Relaxed structures from a DFT study of BH3 adsorbed on bare Cu(111)

They can include metastable forms and reference structures, such as a clean host or a free molecule. Learned potentials proposed many of the starting structures, and made any amorphous part.

A slab (BCu64H3), relaxed in rev-vdW-DF2 with the first 32 atoms held:
68
Lattice="10.204 0 0 -5.102 8.8369 0 0 0 23.3059" pbc="T T F"
Cu 0 1.473 5.066
Cu 2.551 1.473 5.066
Cu 5.102 1.473 5.066
Cu 7.653 1.473 5.066
Cu -1.276 3.682 5.066
Cu 1.276 3.682 5.066
Cu 3.826 3.682 5.066
Cu 6.378 3.682 5.066
Cu -2.551 5.891 5.066
Cu 0 5.891 5.066
Cu 2.551 5.891 5.066
Cu 5.102 5.891 5.066
Cu -3.826 8.1 5.066
Cu -1.276 8.1 5.066
Cu 1.276 8.1 5.066
Cu 3.826 8.1 5.066
Cu 1.276 0.737 7.15
Cu 3.826 0.737 7.15
Cu 6.378 0.737 7.15
Cu 8.928 0.737 7.15
Cu 0 2.946 7.15
Cu 2.551 2.946 7.15
Cu 5.102 2.946 7.15
Cu 7.653 2.946 7.15
Cu -1.276 5.155 7.15
Cu 1.276 5.155 7.15
Cu 3.826 5.155 7.15
Cu 6.378 5.155 7.15
Cu -2.551 7.364 7.15
Cu 0 7.364 7.15
Cu 2.552 7.364 7.15
Cu 5.102 7.364 7.15
Cu 2.519 0.017 9.212
Cu 5.073 0.017 9.2
Cu 7.621 0.02 9.202
Cu 10.168 0.015 9.2
Cu 1.245 2.227 9.211
Cu 3.796 2.228 9.212
Cu 6.341 2.234 9.221
Cu 8.898 2.238 9.22
Cu -0.04 4.43 9.22
Cu 2.52 4.441 9.201
Cu 5.08 4.43 9.223
Cu -1.316 6.647 9.221
Cu 1.242 6.646 9.202
Cu 3.795 6.646 9.201
Cu 6.356 6.64 9.223
Cu 7.619 4.438 9.272
Cu 7.613 1.458 11.245
Cu -0.007 5.933 11.245
Cu 5.027 5.934 11.245
Cu -0.028 1.482 11.257
Cu 2.51 1.496 11.276
Cu 5.049 1.483 11.257
Cu -1.284 3.687 11.336
Cu 1.253 3.701 11.257
Cu 3.769 3.701 11.256
Cu 6.304 3.686 11.341
Cu 2.51 5.915 11.266
Cu -2.592 5.953 11.341
Cu -3.872 8.14 11.255
Cu -1.311 8.141 11.257
Cu 1.234 8.124 11.266
Cu 3.785 8.124 11.266
B 7.618 4.439 12.851
H -1.558 3.845 13.214
H 6.577 3.845 13.192
H -2.592 5.637 13.192

A slab (BCu64H3), relaxed in vdW-DF2 with the first 32 atoms held:
68
Lattice="10.6168 0 0 -5.3084 9.1944 0 0 0 24.2489" pbc="T T F"
Cu 0 1.533 5.271
Cu 2.655 1.533 5.271
Cu 5.308 1.533 5.271
Cu 7.963 1.533 5.271
Cu -1.327 3.831 5.271
Cu 1.327 3.831 5.271
Cu 3.981 3.831 5.271
Cu 6.636 3.831 5.271
Cu -2.655 6.13 5.271
Cu 0 6.13 5.271
Cu 2.655 6.13 5.271
Cu 5.308 6.13 5.271
Cu -3.981 8.428 5.271
Cu -1.327 8.428 5.271
Cu 1.327 8.428 5.271
Cu 3.981 8.428 5.271
Cu 1.327 0.766 7.439
Cu 3.981 0.766 7.439
Cu 6.636 0.766 7.439
Cu 9.289 0.766 7.439
Cu 0 3.065 7.439
Cu 2.655 3.065 7.439
Cu 5.308 3.065 7.439
Cu 7.963 3.065 7.439
Cu -1.327 5.363 7.439
Cu 1.327 5.363 7.439
Cu 3.981 5.363 7.439
Cu 6.636 5.363 7.439
Cu -2.655 7.662 7.439
Cu 0 7.662 7.439
Cu 2.655 7.662 7.439
Cu 5.308 7.662 7.439
Cu 2.629 0.014 9.581
Cu 5.287 0.013 9.57
Cu 7.937 0.015 9.567
Cu 10.589 0.012 9.569
Cu 1.304 2.312 9.582
Cu 3.957 2.313 9.582
Cu 6.606 2.325 9.599
Cu 9.265 2.329 9.597
Cu -0.039 4.603 9.597
Cu 2.63 4.615 9.57
Cu 5.298 4.602 9.6
Cu 7.936 4.612 9.644
Cu -1.365 6.908 9.599
Cu 1.301 6.91 9.567
Cu 3.954 6.912 9.567
Cu 6.626 6.902 9.6
Cu -0.017 1.538 11.719
Cu 5.269 1.538 11.718
Cu 7.938 1.495 11.698
Cu 2.624 1.55 11.739
Cu 1.313 3.843 11.719
Cu 3.94 3.841 11.715
Cu 2.626 6.146 11.729
Cu 0.02 6.17 11.697
Cu 5.231 6.174 11.695
Cu 1.296 8.446 11.73
Cu 3.953 8.445 11.729
Cu -4.011 8.459 11.715
Cu -1.352 8.46 11.718
Cu -1.339 3.838 11.812
Cu 6.587 3.838 11.817
Cu -2.684 6.168 11.817
B 7.936 4.613 13.495
H -1.665 4.026 13.804
H 6.907 4.026 13.777
H -2.687 5.797 13.777

A slab (BCu64H3), relaxed in RPBE with the first 32 atoms held:
68
Lattice="10.3882 0 0 -5.1941 8.9965 0 0 0 23.7268" pbc="T T F"
Cu 0 1.5 5.158
Cu 2.598 1.5 5.158
Cu 5.194 1.5 5.158
Cu 7.792 1.5 5.158
Cu -1.299 3.749 5.158
Cu 1.299 3.749 5.158
Cu 3.895 3.749 5.158
Cu 6.493 3.749 5.158
Cu -2.598 5.998 5.158
Cu 0 5.998 5.158
Cu 2.598 5.998 5.158
Cu 5.194 5.998 5.158
Cu -3.895 8.247 5.158
Cu -1.299 8.247 5.158
Cu 1.299 8.247 5.158
Cu 3.895 8.247 5.158
Cu 1.299 0.75 7.279
Cu 3.895 0.75 7.279
Cu 6.493 0.75 7.279
Cu 9.089 0.75 7.279
Cu 0 2.999 7.279
Cu 2.598 2.999 7.279
Cu 5.194 2.999 7.279
Cu 7.792 2.999 7.279
Cu -1.299 5.248 7.279
Cu 1.299 5.248 7.279
Cu 3.895 5.248 7.279
Cu 6.493 5.248 7.279
Cu -2.598 7.497 7.279
Cu 0 7.497 7.279
Cu 2.598 7.497 7.279
Cu 5.194 7.497 7.279
Cu 2.562 0.019 9.375
Cu 5.161 0.019 9.363
Cu 7.755 0.023 9.365
Cu 10.349 0.018 9.364
Cu 1.264 2.269 9.374
Cu 3.862 2.27 9.375
Cu 6.452 2.279 9.388
Cu 9.055 2.283 9.388
Cu -0.047 4.511 9.388
Cu 2.562 4.523 9.364
Cu 5.171 4.511 9.39
Cu 7.753 4.52 9.438
Cu -1.345 6.767 9.388
Cu 1.26 6.767 9.365
Cu 3.86 6.768 9.364
Cu 6.47 6.761 9.39
Cu 7.745 1.486 11.441
Cu -0.011 6.044 11.441
Cu 5.11 6.046 11.44
Cu -3.946 8.29 11.45
Cu -0.034 1.514 11.452
Cu 2.55 1.526 11.47
Cu 5.134 1.514 11.451
Cu -1.322 3.762 11.549
Cu 1.268 3.771 11.452
Cu 3.832 3.77 11.45
Cu 2.549 6.025 11.46
Cu -1.341 8.291 11.451
Cu 1.25 8.275 11.461
Cu 3.848 8.274 11.46
Cu 6.419 3.762 11.553
Cu -2.645 6.055 11.553
B 7.746 4.524 13.09
H 6.707 3.932 13.437
H -2.648 5.72 13.437
H -1.617 3.932 13.46
